Relaxed structures: I41md NbP(001) on I4/mmm Th2N2Te(103)

10 cells of NbP(001) on 3 of Th2N2Te(103), with [110] along [3-1-1]; the film is strained by +2.4% and −3.1% in the plane and +0.5% along its normal. The learned potential PET-MAD placed the film on the substrate, for up to three pairs of terminations. DFT then relaxed up to 6 Å on each side of the interface, with the rest of the substrate held and the rest of the film rigid, and the same atoms of each slab alone.

The interface (42 N, 50 Nb, 50 P, 21 Te and 42 Th atoms), relaxed in r2SCAN+rVV10:
205
Lattice="2.0481 8.9757 0 -12.2886 0 0 0 0 48" pbc="T T F"
N -10.243 3.985 7.257
N -6.147 3.985 7.257
N -2.051 3.985 7.257
Th -8.199 4.74 7.948
Th -4.102 4.74 7.948
Th -0.006 4.74 7.948
Th -10.249 1.733 8
Th -6.153 1.733 8
Th -2.057 1.733 8
Te -10.236 7.841 8.009
Te -6.139 7.841 8.009
Te -2.043 7.841 8.009
N -8.196 2.583 8.717
N -4.1 2.583 8.717
N -0.003 2.583 8.717
N -10.241 1.248 10.211
N -6.144 1.248 10.211
N -2.048 1.248 10.211
Te -10.23 5.013 10.906
Te -6.134 5.013 10.906
Te -2.038 5.013 10.906
Th -8.197 7.956 10.897
Th -4.101 7.956 10.897
Th -0.005 7.956 10.897
Th -8.198 2.04 11.02
Th -4.102 2.04 11.02
Th -0.006 2.04 11.02
N -10.241 8.823 11.694
N -6.145 8.823 11.694
N -2.049 8.823 11.694
N -8.192 7.429 13.163
N -4.096 7.429 13.163
N 0 7.429 13.163
Te -10.241 2.24 13.909
Te -6.144 2.24 13.909
Te -2.048 2.24 13.909
Th -8.192 5.196 13.875
Th -4.096 5.196 13.875
Th 0 5.196 13.875
Th -10.24 8.261 13.944
Th -6.144 8.261 13.944
Th -2.048 8.261 13.944
N -10.24 6.027 14.656
N -6.144 6.027 14.656
N -2.048 6.027 14.656
N -8.192 4.625 16.149
N -4.096 4.625 16.149
N 0 4.625 16.149
Th -8.192 2.392 16.861
Th -4.096 2.392 16.861
Th 0 2.392 16.861
Th -10.24 5.457 16.93
Th -6.144 5.457 16.93
Th -2.048 5.457 16.93
Te -8.192 8.412 16.895
Te -4.096 8.412 16.895
Te 0 8.412 16.895
N -10.24 3.223 17.642
N -6.144 3.223 17.642
N -2.048 3.223 17.642
N -8.192 1.821 19.135
N -4.096 1.821 19.135
N 0 1.821 19.135
Th -10.241 8.564 19.847
Th -6.144 8.564 19.847
Th -2.048 8.564 19.847
Th -10.24 2.653 19.916
Th -6.144 2.653 19.916
Th -2.048 2.653 19.916
Te -8.192 5.608 19.881
Te -4.096 5.608 19.881
Te 0 5.608 19.881
N -10.24 0.419 20.628
N -6.144 0.419 20.628
N -2.048 0.419 20.628
N -10.236 8.032 22.127
N -6.136 8.009 22.131
N -2.055 8.001 22.105
Te -8.176 2.827 22.828
Th -2.051 5.742 22.777
Th -10.232 5.792 22.795
Te -0.004 2.736 22.895
Te -4.125 2.769 22.866
Th -6.144 5.776 22.871
Th -8.176 8.847 22.895
Th -4.086 8.817 22.907
Th -0.025 8.828 22.889
N -0.011 6.608 23.54
N -8.191 6.639 23.601
N -4.079 6.584 23.597
N -1.995 5.045 24.978
N -10.301 5.213 25.02
N -6.151 5.207 25.157
Th -10.27 3.035 25.639
Th -1.962 2.874 25.776
Th -6.241 3.001 25.787
Th -0.042 6.073 25.835
Te -8.195 0.152 25.94
Th -3.997 5.888 25.891
Th -8.219 6.125 25.92
Te -1.919 8.851 25.991
Te -10.15 8.942 26.346
N -4.06 3.517 26.411
N -8.31 3.825 26.466
N -0.015 3.693 26.793
Nb -2.114 0.402 28.424
Nb -4.047 3.171 28.422
Nb -7.716 8.588 28.431
Nb -11.614 2.314 28.45
Nb -8.653 3.98 28.483
Nb -0.999 4.83 28.537
Nb -2.988 7.651 28.546
Nb -6.835 1.314 28.589
Nb -10.532 6.807 28.596
Nb -5.785 5.851 28.661
P -3.396 5.362 29.338
P -8.178 6.294 29.286
P -0.627 7.138 29.337
P -4.483 0.911 29.387
P -9.23 1.808 29.411
P -1.705 2.642 29.36
P -6.345 3.565 29.398
P -10.967 4.522 29.434
P -5.338 8.081 29.403
P -12.07 0.07 29.484
Nb -5.92 0.011 31.3
Nb -10.62 0.912 31.326
Nb -3.047 1.792 31.288
Nb -7.761 2.682 31.316
Nb -0.196 3.573 31.283
Nb -4.904 4.508 31.291
Nb -9.583 5.405 31.296
Nb -2.028 6.287 31.284
Nb -6.757 7.183 31.286
Nb 0.814 8.068 31.288
P -2.546 4.042 32.247
P -8.274 0.442 32.268
P -0.702 1.343 32.263
P -5.397 2.256 32.253
P -10.115 3.163 32.259
P -7.248 4.939 32.258
P 0.317 5.823 32.251
P -4.387 6.735 32.255
P -9.105 7.631 32.261
P -1.529 8.52 32.257
Nb -12.067 0.003 34.173
Nb -4.489 0.9 34.173
Nb -9.2 1.798 34.173
Nb -1.622 2.696 34.173
Nb -6.332 3.593 34.173
Nb -11.043 4.491 34.173
Nb -3.465 5.388 34.173
Nb -8.176 6.286 34.173
Nb -0.598 7.184 34.173
Nb -5.308 8.081 34.173
P -2.132 0.451 35.124
P -6.843 1.349 35.124
P -11.554 2.246 35.124
P -3.976 3.144 35.124
P -8.686 4.041 35.124
P -1.109 4.939 35.124
P -5.819 5.837 35.124
P -10.53 6.734 35.124
P -2.952 7.632 35.124
P -7.662 8.529 35.124
Nb -8.273 0.449 37.002
Nb -0.695 1.347 37.002
Nb -5.406 2.244 37.002
Nb -10.116 3.142 37.002
Nb -2.538 4.04 37.002
Nb -7.249 4.937 37.002
Nb 0.329 5.835 37.002
Nb -4.382 6.732 37.002
Nb -9.092 7.63 37.002
Nb -1.514 8.527 37.002
P -5.917 0 37.986
P -10.628 0.897 37.986
P -3.05 1.795 37.986
P -7.761 2.692 37.986
P -0.183 3.59 37.986
P -4.893 4.488 37.986
P -9.604 5.385 37.986
P -2.026 6.283 37.986
P -6.737 7.18 37.986
P 0.841 8.078 37.986
Nb -2.127 0.447 39.929
Nb -6.838 1.344 39.929
Nb -11.549 2.242 39.929
Nb -3.971 3.14 39.929
Nb -8.681 4.037 39.929
Nb -1.103 4.935 39.929
Nb -5.814 5.832 39.929
Nb -10.525 6.73 39.929
Nb -2.947 7.627 39.929
Nb -7.657 8.525 39.929
P -4.484 0.895 40.828
P -9.195 1.793 40.828
P -1.617 2.691 40.828
P -6.328 3.588 40.828
P -11.038 4.486 40.828
P -3.46 5.383 40.828
P -8.171 6.281 40.828
P -0.593 7.179 40.828
P -5.304 8.076 40.828
P -10.014 8.974 40.828

The strained slab of I41md NbP(001) alone (50 Nb and 50 P atoms), relaxed in r2SCAN+rVV10:
100
Lattice="2.0481 8.9757 0 -12.2886 0 0 0 0 25.6" pbc="T T F"
Nb -2.117 0.45 6.635
Nb -6.828 1.348 6.635
Nb -11.538 2.245 6.635
Nb -3.96 3.143 6.635
Nb -8.671 4.04 6.635
Nb -1.093 4.938 6.635
Nb -5.804 5.835 6.635
Nb -10.514 6.733 6.635
Nb -2.936 7.63 6.635
Nb -7.647 8.528 6.635
P -12.05 0.001 7.464
P -4.473 0.899 7.464
P -9.183 1.796 7.464
P -1.605 2.694 7.464
P -6.316 3.591 7.464
P -11.027 4.489 7.464
P -3.449 5.387 7.464
P -8.159 6.284 7.464
P -0.581 7.182 7.464
P -5.292 8.079 7.464
Nb -5.906 0.001 9.369
Nb -10.617 0.899 9.369
Nb -3.039 1.796 9.369
Nb -7.749 2.694 9.369
Nb -0.171 3.592 9.369
Nb -4.882 4.489 9.369
Nb -9.593 5.387 9.369
Nb -2.015 6.284 9.369
Nb -6.725 7.182 9.369
Nb 0.853 8.079 9.369
P -8.261 0.45 10.328
P -0.683 1.348 10.328
P -5.394 2.245 10.328
P -10.105 3.143 10.328
P -2.527 4.04 10.327
P -7.237 4.938 10.328
P 0.341 5.835 10.328
P -4.37 6.733 10.328
P -9.081 7.631 10.328
P -1.503 8.528 10.328
Nb -12.05 0.002 12.239
Nb -4.472 0.899 12.239
Nb -9.183 1.797 12.239
Nb -1.605 2.694 12.239
Nb -6.315 3.592 12.239
Nb -11.026 4.489 12.239
Nb -3.448 5.387 12.239
Nb -8.159 6.285 12.239
Nb -0.581 7.182 12.239
Nb -5.291 8.08 12.239
P -2.116 0.45 13.19
P -6.826 1.347 13.19
P -11.537 2.245 13.19
P -3.959 3.142 13.19
P -8.669 4.04 13.19
P -1.092 4.938 13.19
P -5.802 5.835 13.19
P -10.513 6.733 13.19
P -2.935 7.63 13.19
P -7.646 8.528 13.19
Nb -8.256 0.448 15.068
Nb -0.678 1.345 15.068
Nb -5.389 2.243 15.068
Nb -10.1 3.14 15.068
Nb -2.521 4.038 15.068
Nb -7.232 4.936 15.068
Nb 0.346 5.833 15.068
Nb -4.365 6.731 15.068
Nb -9.075 7.628 15.068
Nb -1.498 8.526 15.068
P -10.611 0.896 16.051
P -3.033 1.793 16.051
P -7.744 2.691 16.051
P -0.166 3.589 16.051
P -4.876 4.486 16.051
P -9.587 5.384 16.051
P -2.009 6.281 16.051
P -6.72 7.179 16.051
P 0.858 8.076 16.051
P -3.852 8.974 16.051
Nb -2.111 0.445 17.995
Nb -6.821 1.343 17.995
Nb -11.532 2.241 17.995
Nb -3.954 3.138 17.995
Nb -8.665 4.036 17.995
Nb -1.087 4.933 17.995
Nb -5.797 5.831 17.995
Nb -10.508 6.728 17.995
Nb -2.93 7.626 17.995
Nb -7.64 8.524 17.995
P -4.468 0.894 18.894
P -9.178 1.792 18.894
P -1.6 2.689 18.894
P -6.311 3.587 18.894
P -11.021 4.484 18.894
P -3.444 5.382 18.894
P -8.154 6.279 18.894
P -0.576 7.177 18.894
P -5.287 8.075 18.894
P -9.998 8.972 18.894
